Relaxed structures: Fm-3m PaAs(100) on P63/mmc CuAlO2(10-10)

4 cells of PaAs(100) on 2 of CuAlO2(10-10), with [001] along [1-210]; the film is strained by −1.7% and −2.1% in the plane and +0.7% along its normal. The learned potential PET-MAD placed the film on the substrate, for up to three pairs of terminations. DFT then relaxed up to 6 Å on each side of the interface, with the rest of the substrate held and the rest of the film rigid, and the same atoms of each slab alone.

The interface (32 Al, 16 As, 32 Cu, 64 O and 16 Pa atoms), relaxed in r2SCAN+rVV10:
160
Lattice="5.667 0 0 0 11.297 0 0 0 44.8" pbc="T T F"
O 0 0.961 7.322
O 2.833 0.961 7.322
Cu 0 2.819 7.293
Cu 2.834 2.819 7.293
O 2.831 4.678 7.324
O 5.665 4.678 7.324
Al 1.416 0.203 8.141
Al 4.25 0.203 8.141
Al 1.415 5.437 8.14
Al 4.249 5.437 8.14
O 2.831 6.596 8.85
O 5.665 6.596 8.85
O 2.833 10.343 8.852
O 5.666 10.343 8.852
Cu 2.831 8.469 8.95
Cu 5.665 8.469 8.95
O 1.417 0.965 9.828
O 4.251 0.965 9.828
Cu 1.416 2.822 9.826
Cu 4.249 2.822 9.826
O 1.416 4.679 9.828
O 4.249 4.679 9.828
Al 2.833 5.67 10.586
Al 5.666 5.67 10.586
Al 0 11.273 10.587
Al 2.833 11.273 10.587
O 1.416 6.624 11.399
O 4.25 6.624 11.399
Cu 1.418 8.472 11.391
Cu 4.251 8.472 11.391
O 1.417 10.319 11.4
O 4.251 10.319 11.4
O 0 0.956 12.232
O 2.834 0.956 12.232
Cu 0.001 2.824 12.229
Cu 2.834 2.824 12.229
O 2.833 4.691 12.231
O 5.666 4.691 12.231
Al 1.417 0 13.049
Al 4.25 0 13.049
Al 1.417 5.649 13.049
Al 4.25 5.649 13.049
O 0 6.611 13.867
O 2.834 6.611 13.867
Cu 0 8.473 13.867
Cu 2.834 8.473 13.867
O 0 10.334 13.867
O 2.834 10.334 13.867
O 1.417 0.963 14.685
O 4.25 0.963 14.685
Cu 1.417 2.824 14.685
Cu 4.25 2.824 14.685
O 1.417 4.686 14.685
O 4.25 4.686 14.685
Al 0 0 15.503
Al 2.834 0 15.503
Al 0 5.649 15.503
Al 2.834 5.649 15.503
O 1.417 6.611 16.321
O 4.25 6.611 16.321
Cu 1.417 8.473 16.321
Cu 4.25 8.473 16.321
O 1.417 10.334 16.321
O 4.25 10.334 16.321
O 0 0.963 17.139
O 2.834 0.963 17.139
Cu 0 2.824 17.139
Cu 2.834 2.824 17.139
O 0 4.686 17.139
O 2.834 4.686 17.139
Al 1.417 0 17.957
Al 4.25 0 17.957
Al 1.417 5.649 17.957
Al 4.25 5.649 17.957
O 0 6.611 18.775
O 2.834 6.611 18.775
Cu 0 8.473 18.775
Cu 2.834 8.473 18.775
O 0 10.334 18.775
O 2.834 10.334 18.775
O 1.417 0.963 19.593
O 4.25 0.963 19.593
Cu 1.417 2.824 19.593
Cu 4.25 2.824 19.593
O 1.417 4.686 19.593
O 4.25 4.686 19.593
Al 0 0 20.41
Al 2.834 0 20.41
Al 0 5.649 20.41
Al 2.834 5.649 20.41
O 1.416 6.615 21.218
O 4.25 6.618 21.225
Cu 1.418 8.479 21.25
Cu 4.249 8.476 21.243
O 1.416 10.343 21.249
O 4.25 10.332 21.248
O 2.851 0.979 22.041
O 5.648 0.976 22.045
Cu 2.842 2.831 22.034
Cu 5.657 2.83 22.038
O 2.839 4.684 22.047
O 5.661 4.685 22.05
Al 1.417 5.648 22.843
Al 1.417 0.042 22.864
Al 4.248 0.014 22.882
Al 4.249 5.666 22.856
O 0.019 6.623 23.641
O 2.816 6.62 23.637
O 2.84 10.407 23.725
O 5.66 10.401 23.736
Cu 0.126 8.512 23.863
Cu 2.694 8.512 23.871
O 1.413 1.029 24.418
Cu 1.417 2.865 24.43
Cu 4.242 2.851 24.534
O 1.417 4.712 24.527
O 4.248 4.679 24.572
O 4.242 1.018 24.683
Al 0 5.766 25.272
Al 2.829 5.78 25.275
Al 0.007 0.026 25.365
Al 2.815 0.003 25.369
Cu 4.223 8.483 25.912
O 4.254 6.626 25.96
Cu 1.498 8.563 26.197
O 4.257 10.38 26.23
O 1.407 6.304 26.359
O 1.404 0.162 26.582
As 1.343 3.643 28.436
As 4.184 0.987 28.595
Pa 1.338 6.461 28.62
As 1.306 9.282 28.62
Pa 4.145 9.452 28.578
Pa 1.352 0.821 28.699
As 4.166 6.58 28.722
Pa 4.176 3.757 28.883
Pa 4.16 0.868 31.538
Pa 1.328 3.702 31.501
As 4.16 9.339 31.547
Pa 1.326 9.351 31.548
As 1.326 0.877 31.621
As 1.323 6.532 31.584
Pa 4.157 6.519 31.583
As 4.161 3.69 31.675
As 4.154 0.873 34.389
As 1.321 3.697 34.389
As 4.154 6.521 34.389
As 1.321 9.346 34.389
Pa 1.325 0.871 34.527
Pa 4.159 3.695 34.527
Pa 1.325 6.519 34.527
Pa 4.159 9.344 34.527
Pa 4.15 0.856 37.141
Pa 1.316 3.681 37.141
Pa 4.15 6.505 37.141
Pa 1.316 9.329 37.141
As 1.312 0.853 37.558
As 4.145 3.677 37.558
As 1.312 6.501 37.558
As 4.145 9.325 37.558

The strained slab of Fm-3m PaAs(100) alone (16 As and 16 Pa atoms), relaxed in r2SCAN+rVV10:
32
Lattice="5.667 0 0 0 11.297 0 0 0 22.4" pbc="T T F"
As 4.122 0.878 6.625
As 1.289 3.703 6.625
As 4.122 6.527 6.625
As 1.289 9.351 6.625
Pa 1.288 0.878 7.056
Pa 4.122 3.702 7.056
Pa 1.288 6.526 7.056
Pa 4.122 9.351 7.056
Pa 4.124 0.885 9.671
Pa 1.291 3.709 9.671
Pa 4.124 6.534 9.671
Pa 1.291 9.358 9.671
As 1.291 0.886 9.859
As 4.125 3.71 9.859
As 1.291 6.534 9.859
As 4.125 9.358 9.859
As 4.123 0.891 12.572
As 1.29 3.715 12.572
As 4.123 6.539 12.572
As 1.29 9.363 12.572
Pa 1.294 0.889 12.711
Pa 4.127 3.713 12.711
Pa 1.294 6.537 12.711
Pa 4.127 9.361 12.711
Pa 4.119 0.874 15.325
Pa 1.285 3.698 15.325
Pa 4.119 6.522 15.325
Pa 1.285 9.347 15.325
As 1.28 0.871 15.742
As 4.114 3.695 15.742
As 1.28 6.519 15.742
As 4.114 9.343 15.742
